Relaxed structures: Fm-3m NaBr(100) on R-3m CuGaO2(01-12)

2 cells of NaBr(100) on 2 of CuGaO2(01-12), with [010] along [2-1-10]; the film is strained by +1.5% and +0.5% in the plane and −0.1% along its normal. The learned potential PET-MAD placed the film on the substrate, for up to three pairs of terminations. DFT then relaxed up to 6 Å on each side of the interface, with the rest of the substrate held and the rest of the film rigid, and the same atoms of each slab alone.

The interface (14 Br, 18 Cu, 18 Ga, 14 Na and 36 O atoms), relaxed in r2SCAN+rVV10:
100
Lattice="5.92 0 0 0 5.9763 0 0 0 56" pbc="T T F"
O 2.959 1.851 7.602
O 5.919 1.851 7.602
Cu 0.001 0.082 8.171
Cu 2.961 0.082 8.171
Ga 1.479 2.864 8.189
Ga 4.439 2.864 8.189
O 0.001 4.229 8.556
O 2.961 4.229 8.556
O 1.481 2.615 10.106
O 4.441 2.615 10.106
Ga 0 3.848 10.54
Ga 2.96 3.848 10.54
Cu 1.483 0.838 10.607
Cu 4.442 0.838 10.607
O 1.481 5.037 11.08
O 4.441 5.037 11.08
O 0 3.352 12.479
O 2.96 3.352 12.479
Cu 0 1.578 13.008
Cu 2.96 1.578 13.008
Ga 1.48 4.566 13.008
Ga 4.44 4.566 13.008
O 0 5.78 13.537
O 2.96 5.78 13.537
O 1.48 4.085 14.935
O 4.44 4.085 14.935
Cu 1.48 2.311 15.464
Cu 4.44 2.311 15.464
Ga 0 5.299 15.464
Ga 2.96 5.299 15.464
O 1.48 0.537 15.994
O 4.44 0.537 15.994
O 0 4.818 17.392
O 2.96 4.818 17.392
Ga 1.48 0.056 17.921
Ga 4.44 0.056 17.921
Cu 0 3.044 17.921
Cu 2.96 3.044 17.921
O 0 1.27 18.45
O 2.96 1.27 18.45
O 1.48 5.551 19.848
O 4.44 5.551 19.848
Ga 0 0.789 20.377
Ga 2.96 0.789 20.377
Cu 1.48 3.777 20.377
Cu 4.44 3.777 20.377
O 1.48 2.003 20.907
O 4.44 2.003 20.907
O 0 0.308 22.304
O 2.96 0.308 22.304
Ga 1.48 1.522 22.834
Ga 4.44 1.522 22.834
Cu 0 4.51 22.834
Cu 2.96 4.51 22.834
O 0.004 2.732 23.353
O 2.955 2.732 23.353
O 1.479 1.046 24.767
O 4.439 1.067 24.761
Cu 4.439 5.268 25.218
Ga 0.009 2.257 25.289
Ga 2.95 2.256 25.289
Cu 1.479 5.247 25.274
O 4.439 3.495 25.712
O 1.479 3.469 25.78
O 2.984 1.85 27.264
O 5.893 1.851 27.264
Cu 2.995 0.026 27.64
Cu 5.881 0.027 27.638
Ga 4.439 3.249 27.602
Ga 1.478 3.119 27.735
O 0.008 4.244 28.219
O 2.949 4.242 28.22
Na 1.467 5.252 30.397
Br 1.469 2.291 30.453
Na 4.427 2.658 30.9
Br 4.429 5.659 30.857
Na 1.466 2.469 33.642
Br 1.466 5.462 33.597
Br 4.426 2.557 33.711
Na 4.426 5.548 33.693
Br 1.466 2.517 36.603
Na 4.426 2.517 36.603
Na 1.466 5.505 36.603
Br 4.426 5.505 36.603
Na 1.466 2.517 39.544
Br 4.426 2.517 39.544
Br 1.466 5.505 39.544
Na 4.426 5.505 39.544
Br 1.466 2.517 42.484
Na 4.426 2.517 42.484
Na 1.466 5.505 42.484
Br 4.426 5.505 42.484
Na 1.478 2.522 45.445
Br 4.428 2.515 45.41
Br 1.468 5.503 45.41
Na 4.438 5.51 45.445
Na 4.431 2.517 48.299
Na 1.47 5.505 48.299
Br 1.47 2.514 48.425
Br 4.43 5.502 48.425

The strained slab of Fm-3m NaBr(100) alone (14 Br and 14 Na atoms), relaxed in r2SCAN+rVV10:
28
Lattice="5.92 0 0 0 5.9763 0 0 0 32" pbc="T T F"
Br 1.469 2.526 7.121
Br 4.428 5.514 7.131
Na 4.429 2.531 7.247
Na 1.468 5.504 7.257
Na 1.464 2.527 10.089
Br 4.423 2.529 10.132
Br 1.462 5.519 10.136
Na 4.428 5.52 10.096
Br 1.46 2.531 13.057
Na 4.42 2.531 13.057
Na 1.46 5.519 13.057
Br 4.42 5.519 13.057
Na 1.46 2.531 15.998
Br 4.42 2.531 15.998
Br 1.46 5.519 15.998
Na 4.42 5.519 15.998
Br 1.46 2.531 18.938
Na 4.42 2.531 18.938
Na 1.46 5.519 18.938
Br 4.42 5.519 18.938
Na 1.472 2.537 21.899
Br 4.422 2.53 21.864
Br 1.462 5.518 21.864
Na 4.431 5.525 21.899
Na 4.425 2.531 24.753
Na 1.464 5.519 24.753
Br 1.464 2.529 24.879
Br 4.424 5.517 24.879
